Relaxed structures from a DFT study of C2 adsorbed on Rh(111) precovered with 7.9 O per nm²

They can include metastable forms and reference structures, such as a clean host or a free molecule. Learned potentials proposed many of the starting structures, and made any amorphous part.

A slab (C2O8Rh64), relaxed in rev-vdW-DF2 with the first 32 atoms held:
74
Lattice="10.7803 0 0 -5.3901 9.336 0 0 0 20" pbc="T T F"
Rh 0 1.556 6
Rh 2.695 1.556 6
Rh 5.39 1.556 6
Rh 8.085 1.556 6
Rh -1.347 3.89 6
Rh 1.347 3.89 6
Rh 4.043 3.89 6
Rh 6.738 3.89 6
Rh -2.695 6.224 6
Rh 0 6.224 6
Rh 2.695 6.224 6
Rh 5.39 6.224 6
Rh -4.043 8.558 6
Rh -1.348 8.558 6
Rh 1.348 8.558 6
Rh 4.043 8.558 6
Rh 1.347 0.778 8.2
Rh 4.043 0.778 8.2
Rh 6.738 0.778 8.2
Rh 9.433 0.778 8.2
Rh 0 3.112 8.2
Rh 2.695 3.112 8.2
Rh 5.39 3.112 8.2
Rh 8.085 3.112 8.2
Rh -1.347 5.446 8.2
Rh 1.347 5.446 8.2
Rh 4.043 5.446 8.2
Rh 6.738 5.446 8.2
Rh -2.695 7.78 8.2
Rh 0 7.78 8.2
Rh 2.695 7.78 8.2
Rh 5.39 7.78 8.2
Rh 1.349 2.34 10.326
Rh -1.356 6.994 10.347
Rh -1.346 2.338 10.367
Rh 4.073 2.349 10.356
Rh 6.749 2.353 10.359
Rh -2.695 4.674 10.387
Rh 0.008 4.669 10.358
Rh 2.683 4.658 10.418
Rh 5.39 4.682 10.361
Rh 1.34 6.987 10.415
Rh 4.044 6.995 10.366
Rh 6.729 7.007 10.416
Rh -2.701 9.319 10.374
Rh 0.009 9.333 10.38
Rh 2.709 9.331 10.356
Rh 5.386 9.327 10.375
Rh 2.765 1.574 12.479
Rh -1.335 8.568 12.548
Rh 5.383 1.524 12.622
Rh -0.054 1.565 12.552
Rh 8.136 1.589 12.598
Rh -1.365 3.841 12.56
Rh 4.01 3.886 12.634
Rh 2.664 6.206 12.647
Rh -2.642 6.263 12.637
Rh 1.347 8.584 12.599
Rh 6.781 3.883 12.674
Rh -0.006 6.234 12.674
Rh 4.042 8.577 12.683
Rh 1.346 3.876 12.817
Rh -3.986 8.63 12.773
Rh 5.431 6.205 12.895
O 6.807 0.822 13.833
O 5.363 3.065 13.835
O 2.621 7.771 13.848
C 1.427 2.229 13.918
O -0.146 4.657 13.877
O 3.916 5.372 13.912
O 6.931 5.396 13.924
O -1.327 7.162 13.891
O 5.399 7.872 13.925
C 1.474 0.889 13.96

A slab (C2O8Rh64), relaxed in rev-vdW-DF2 with the first 32 atoms held:
74
Lattice="10.7803 0 0 -5.3901 9.336 0 0 0 20" pbc="T T F"
Rh 0 1.556 6
Rh 2.695 1.556 6
Rh 5.39 1.556 6
Rh 8.085 1.556 6
Rh -1.347 3.89 6
Rh 1.347 3.89 6
Rh 4.043 3.89 6
Rh 6.738 3.89 6
Rh -2.695 6.224 6
Rh 0 6.224 6
Rh 2.695 6.224 6
Rh 5.39 6.224 6
Rh -4.043 8.558 6
Rh -1.348 8.558 6
Rh 1.348 8.558 6
Rh 4.043 8.558 6
Rh 1.347 0.778 8.2
Rh 4.043 0.778 8.2
Rh 6.738 0.778 8.2
Rh 9.433 0.778 8.2
Rh 0 3.112 8.2
Rh 2.695 3.112 8.2
Rh 5.39 3.112 8.2
Rh 8.085 3.112 8.2
Rh -1.347 5.446 8.2
Rh 1.347 5.446 8.2
Rh 4.043 5.446 8.2
Rh 6.738 5.446 8.2
Rh -2.695 7.78 8.2
Rh 0 7.78 8.2
Rh 2.695 7.78 8.2
Rh 5.39 7.78 8.2
Rh 2.695 4.667 10.345
Rh 5.39 4.678 10.313
Rh -1.347 2.333 10.373
Rh 1.351 2.333 10.386
Rh 4.048 2.322 10.369
Rh 6.737 2.339 10.396
Rh 0.002 4.67 10.359
Rh 8.073 4.672 10.376
Rh -4.009 7.017 10.362
Rh -1.327 7.008 10.392
Rh 1.358 6.992 10.441
Rh 4.024 7.011 10.391
Rh -5.384 9.324 10.36
Rh -2.68 9.335 10.358
Rh 0 9.329 10.369
Rh 2.682 9.325 10.369
Rh -1.403 3.875 12.549
Rh 4.045 3.887 12.527
Rh 5.418 6.303 12.491
Rh -0.039 1.649 12.615
Rh 5.392 1.612 12.627
Rh 8.085 1.635 12.63
Rh 2.692 1.66 12.635
Rh 1.346 3.876 12.56
Rh -2.727 6.197 12.627
Rh -4.069 8.574 12.636
Rh 4.042 8.572 12.599
Rh 6.699 3.933 12.651
Rh 1.379 8.566 12.695
Rh 0.002 6.188 12.807
Rh 2.782 6.262 12.857
Rh -1.372 8.575 12.927
O 9.431 0.766 13.838
O 1.311 0.865 13.814
O 6.763 0.872 13.852
O 4.03 0.985 13.907
C 5.388 4.722 13.915
O -1.446 5.281 13.884
O 1.395 5.276 13.905
O -2.867 7.693 13.909
C 4.245 5.453 13.975
O 0.11 7.786 13.958

A slab (C2O8Rh64), relaxed in rev-vdW-DF2 with the first 32 atoms held:
74
Lattice="10.7803 0 0 -5.3901 9.336 0 0 0 20" pbc="T T F"
Rh 0 1.556 6
Rh 2.695 1.556 6
Rh 5.39 1.556 6
Rh 8.085 1.556 6
Rh -1.347 3.89 6
Rh 1.347 3.89 6
Rh 4.043 3.89 6
Rh 6.738 3.89 6
Rh -2.695 6.224 6
Rh 0 6.224 6
Rh 2.695 6.224 6
Rh 5.39 6.224 6
Rh -4.043 8.558 6
Rh -1.348 8.558 6
Rh 1.348 8.558 6
Rh 4.043 8.558 6
Rh 1.347 0.778 8.2
Rh 4.043 0.778 8.2
Rh 6.738 0.778 8.2
Rh 9.433 0.778 8.2
Rh 0 3.112 8.2
Rh 2.695 3.112 8.2
Rh 5.39 3.112 8.2
Rh 8.085 3.112 8.2
Rh -1.347 5.446 8.2
Rh 1.347 5.446 8.2
Rh 4.043 5.446 8.2
Rh 6.738 5.446 8.2
Rh -2.695 7.78 8.2
Rh 0 7.78 8.2
Rh 2.695 7.78 8.2
Rh 5.39 7.78 8.2
Rh 5.393 0.007 10.342
Rh 1.348 2.338 10.319
Rh 4.044 2.332 10.337
Rh -1.346 2.335 10.37
Rh 6.737 2.326 10.361
Rh 0 4.654 10.383
Rh 2.692 4.657 10.404
Rh 5.401 4.682 10.392
Rh 8.079 4.661 10.373
Rh -4.033 7.012 10.378
Rh -1.336 6.988 10.387
Rh 1.348 7.004 10.393
Rh 4.042 6.992 10.365
Rh -2.698 9.311 10.372
Rh 2.697 9.332 10.367
Rh 5.386 9.314 10.392
Rh 2.691 1.539 12.491
Rh 0.009 1.554 12.52
Rh 4.065 3.861 12.528
Rh -1.326 8.534 12.518
Rh 8.157 1.55 12.634
Rh -2.72 6.239 12.604
Rh 0.038 6.196 12.637
Rh 2.679 6.19 12.596
Rh 5.42 6.209 12.628
Rh 4.027 8.536 12.64
Rh 5.319 1.533 12.733
Rh 6.693 3.837 12.691
Rh -1.358 3.898 12.662
Rh 1.308 8.581 12.702
Rh 1.388 3.835 12.902
Rh -4.01 8.571 12.948
O 4.029 6.911 13.841
O 8.112 0.023 13.882
O 5.259 3.141 13.911
O 8.105 3.075 13.888
O -1.359 5.515 13.857
O 1.394 5.505 13.943
O -0.152 9.252 13.908
C 1.375 0.857 14.015
C 1.357 2.209 13.976
O 6.761 6.883 13.951

A slab (C2O8Rh64), relaxed in rev-vdW-DF2 with the first 32 atoms held:
74
Lattice="10.7803 0 0 -5.3901 9.336 0 0 0 20" pbc="T T F"
Rh 0 1.556 6
Rh 2.695 1.556 6
Rh 5.39 1.556 6
Rh 8.085 1.556 6
Rh -1.347 3.89 6
Rh 1.347 3.89 6
Rh 4.043 3.89 6
Rh 6.738 3.89 6
Rh -2.695 6.224 6
Rh 0 6.224 6
Rh 2.695 6.224 6
Rh 5.39 6.224 6
Rh -4.043 8.558 6
Rh -1.348 8.558 6
Rh 1.348 8.558 6
Rh 4.043 8.558 6
Rh 1.347 0.778 8.2
Rh 4.043 0.778 8.2
Rh 6.738 0.778 8.2
Rh 9.433 0.778 8.2
Rh 0 3.112 8.2
Rh 2.695 3.112 8.2
Rh 5.39 3.112 8.2
Rh 8.085 3.112 8.2
Rh -1.347 5.446 8.2
Rh 1.347 5.446 8.2
Rh 4.043 5.446 8.2
Rh 6.738 5.446 8.2
Rh -2.695 7.78 8.2
Rh 0 7.78 8.2
Rh 2.695 7.78 8.2
Rh 5.39 7.78 8.2
Rh 6.737 2.332 10.337
Rh 1.349 2.353 10.335
Rh -4.042 7.004 10.349
Rh -1.342 6.998 10.345
Rh 4.038 6.998 10.345
Rh 5.388 0.009 10.404
Rh 8.091 0.011 10.397
Rh -1.343 2.346 10.355
Rh 4.04 2.345 10.353
Rh -2.692 4.666 10.399
Rh 0.011 4.67 10.393
Rh 2.687 4.672 10.392
Rh 5.395 4.665 10.394
Rh 1.347 6.996 10.368
Rh -5.385 9.329 10.4
Rh -2.699 9.327 10.401
Rh 0.002 1.629 12.541
Rh 2.676 1.637 12.538
Rh -2.715 6.219 12.54
Rh 5.402 6.221 12.542
Rh 5.341 1.596 12.571
Rh 8.118 1.595 12.578
Rh -1.321 3.94 12.63
Rh 4.003 3.947 12.625
Rh -0.019 6.241 12.635
Rh 2.709 6.235 12.63
Rh 6.731 3.931 12.692
Rh -1.346 8.625 12.671
Rh 4.039 8.619 12.661
Rh 1.344 8.673 12.655
Rh -4.042 8.571 13.017
Rh 1.338 3.99 13.416
O 2.667 7.848 13.849
O 5.335 3.066 13.86
O 8.126 3.07 13.865
O -2.584 7.605 13.906
O 5.277 7.609 13.907
O 0.026 7.848 13.855
C 1.344 0.893 13.97
C 1.338 2.218 14.101
O -0.292 4.886 14.054
O 2.967 4.881 14.057

A slab (O8Rh64), relaxed in rev-vdW-DF2 with the first 32 atoms held:
72
Lattice="10.7803 0 0 -5.3901 9.336 0 0 0 20" pbc="T T F"
Rh 0 1.556 6
Rh 2.695 1.556 6
Rh 5.39 1.556 6
Rh 8.085 1.556 6
Rh -1.347 3.89 6
Rh 1.347 3.89 6
Rh 4.043 3.89 6
Rh 6.738 3.89 6
Rh -2.695 6.224 6
Rh 0 6.224 6
Rh 2.695 6.224 6
Rh 5.39 6.224 6
Rh -4.043 8.558 6
Rh -1.348 8.558 6
Rh 1.348 8.558 6
Rh 4.043 8.558 6
Rh 1.347 0.778 8.2
Rh 4.043 0.778 8.2
Rh 6.738 0.778 8.2
Rh 9.433 0.778 8.2
Rh 0 3.112 8.2
Rh 2.695 3.112 8.2
Rh 5.39 3.112 8.2
Rh 8.085 3.112 8.2
Rh -1.347 5.446 8.2
Rh 1.347 5.446 8.2
Rh 4.043 5.446 8.2
Rh 6.738 5.446 8.2
Rh -2.695 7.78 8.2
Rh 0 7.78 8.2
Rh 2.695 7.78 8.2
Rh 5.39 7.78 8.2
Rh 2.694 4.669 10.328
Rh 5.393 4.672 10.341
Rh -1.344 2.327 10.371
Rh 1.346 2.334 10.388
Rh 4.04 2.323 10.379
Rh 6.737 2.326 10.374
Rh -2.692 4.677 10.356
Rh 0.004 4.673 10.361
Rh -4.025 7.013 10.386
Rh -1.337 7.009 10.404
Rh 1.337 7.009 10.396
Rh 4.032 7.013 10.373
Rh -2.691 9.333 10.367
Rh -0.01 9.329 10.369
Rh 2.682 9.324 10.363
Rh 5.395 9.324 10.363
Rh -1.39 3.87 12.541
Rh 4.09 3.919 12.513
Rh 6.693 3.929 12.512
Rh 5.341 6.223 12.515
Rh -0.027 1.64 12.616
Rh 5.389 1.641 12.638
Rh 8.098 1.619 12.617
Rh 2.69 1.652 12.634
Rh 1.4 3.892 12.558
Rh 2.755 6.218 12.584
Rh 4.022 8.481 12.603
Rh -2.767 6.168 12.666
Rh -4.089 8.553 12.651
Rh 1.362 8.575 12.676
Rh 0.01 6.174 12.824
Rh -1.379 8.557 12.904
O 9.433 0.704 13.799
O 1.309 0.863 13.823
O 6.762 0.89 13.843
O 4.027 0.975 13.896
O -1.456 5.255 13.894
O 1.547 5.341 13.875
O -2.88 7.681 13.916
O 0.112 7.786 13.948
